Relaxed structures: Si0.46875Ge0.53125/Si0.96875Sn0.03125 on Si(001)

Each layer is strained to the substrate's lattice, and an alloy is one quasirandom cell.

A superlattice of the two layers (Ge28Si67Sn), relaxed in r2SCAN:
96
Lattice="7.682 0 0 0 7.682 0 0 0 33.3316" pbc="T T T"
Ge 3.872 0.003 0.67
Ge 7.648 0.003 0.686
Ge 0.012 3.84 0.697
Ge 3.828 3.84 0.681
Si 5.753 0.024 2.12
Si 1.927 3.844 2.096
Ge 5.754 3.819 2.142
Ge 1.926 7.679 2.103
Si 5.738 1.889 3.524
Ge 1.945 1.952 3.518
Ge 1.945 5.729 3.532
Ge 5.737 5.798 3.537
Si 3.864 1.919 4.921
Ge 7.657 1.919 4.933
Ge 0.001 5.762 4.977
Si 3.841 5.762 4.961
Si 3.817 0.012 6.293
Si 3.872 3.828 6.292
Si 0.026 0.014 6.353
Si 7.651 3.826 6.352
Si 1.938 0.031 7.697
Ge 5.747 0.026 7.702
Ge 1.936 3.81 7.696
Si 5.745 3.813 7.701
Si 1.95 1.892 9.105
Si 5.732 1.947 9.106
Ge 5.73 5.729 9.107
Ge 1.951 5.794 9.106
Ge 0.001 1.92 10.479
Si 3.84 1.92 10.48
Si 3.844 5.762 10.53
Ge 7.679 5.762 10.534
Ge 3.877 0.013 11.907
Ge 3.81 3.828 11.903
Ge 7.643 0.016 11.97
Ge 0.031 3.825 11.967
Ge 1.938 0.006 13.354
Si 5.74 0.032 13.383
Si 1.94 3.832 13.362
Ge 5.742 3.808 13.363
Ge 1.955 1.945 14.791
Si 5.728 1.903 14.779
Ge 1.955 5.734 14.778
Ge 5.728 5.78 14.767
Si 3.873 1.925 16.198
Ge 7.649 1.925 16.185
Si 3.849 5.755 16.21
Ge 7.676 5.755 16.201
Si 3.855 0.001 17.546
Si 7.67 0.003 17.582
Si 3.854 3.837 17.57
Si 7.671 3.836 17.605
Si 1.929 0.005 18.883
Si 1.928 3.835 18.933
Si 5.756 7.68 18.944
Si 5.755 3.841 18.96
Si 1.926 1.889 20.265
Si 5.757 1.916 20.315
Si 1.925 5.792 20.255
Si 5.757 5.765 20.316
Si 0.024 1.895 21.642
Si 0.026 5.787 21.64
Si 3.815 5.787 21.648
Si 3.818 1.895 21.651
Si 0.118 3.842 22.937
Si 3.723 3.842 22.943
Si 0.004 -0.001 23.049
Si 3.837 -0.001 23.055
Si 1.92 0 24.417
Si 5.762 0 24.425
Si 1.919 3.841 24.409
Sn 5.763 3.842 24.416
Si 1.92 1.918 25.781
Si 1.92 5.765 25.781
Si 5.762 1.804 25.893
Si 5.762 5.879 25.893
Si 0.026 1.898 27.188
Si 3.815 1.898 27.189
Si 0.025 5.785 27.187
Si 3.815 5.785 27.188
Si 0.005 3.842 28.52
Si 3.835 3.842 28.523
Si 0.032 0 28.568
Si 3.809 0 28.571
Si 5.763 0.001 29.892
Si 1.918 3.844 29.896
Si 5.763 3.841 29.875
Si 1.918 7.681 29.947
Si 5.764 1.929 31.246
Si 5.764 5.754 31.245
Si 1.917 1.93 31.271
Si 1.917 5.754 31.281
Si 3.847 1.928 32.603
Si 7.675 1.928 32.615
Si 3.853 5.757 32.608
Si 7.669 5.756 32.621
